Relaxed crystal structures

CuScS2 (R3m), relaxed in r2SCAN:
{"group": "R3m", "cell": {"a": 3.695, "c": 18.8}, "sites": [["Sc", "3a", 0, 0, 0], ["Cu", "3a", 0, 0, 0.1436], ["S", "3a", 0, 0, 0.262], ["S", "3a", 0, 0, 0.7539]]}

CuAlS2 (R3m), relaxed in r2SCAN:
{"group": "R3m", "cell": {"a": 3.588, "c": 17.838}, "sites": [["Al", "3a", 0, 0, 0], ["Cu", "3a", 0, 0, 0.1428], ["S", "3a", 0, 0, 0.2684], ["S", "3a", 0, 0, 0.75]]}

CuAlS2 (P3m1), relaxed in r2SCAN:
{"group": "P3m1", "cell": {"a": 3.507, "c": 6.17}, "sites": [["Al", "1a", 0, 0, 0], ["Cu", "1b", "1/3", "2/3", 0.4469], ["S", "1b", "1/3", "2/3", 0.8026], ["S", "1c", "2/3", "1/3", 0.2389]]}

CuNbS2 (P-6m2), relaxed in r2SCAN:
{"group": "P-6m2", "cell": {"a": 3.353, "c": 7.38}, "sites": [["Nb", "1a", 0, 0, 0], ["Cu", "1d", "1/3", "2/3", 0.5], ["S", "2h", "1/3", "2/3", 0.2098]]}

CuPS (Imm2), relaxed in r2SCAN:
{"group": "Imm2", "cell": {"a": 10.874, "b": 3.542, "c": 5.352}, "sites": [["P", "2a", 0, 0, 0], ["Cu", "4c", 0.3388, 0, 0.0121], ["P", "2b", 0, 0.5, 0.2598], ["S", "4c", 0.3391, 0.5, 0.2857]]}

CuSiS (P-3m1), relaxed in r2SCAN:
{"group": "P-3m1", "cell": {"a": 3.878, "c": 8.215}, "sites": [["Si", "2d", "1/3", "2/3", 0.0457], ["S", "2d", "1/3", "2/3", 0.3135], ["Cu", "2d", "1/3", "2/3", 0.6382]]}
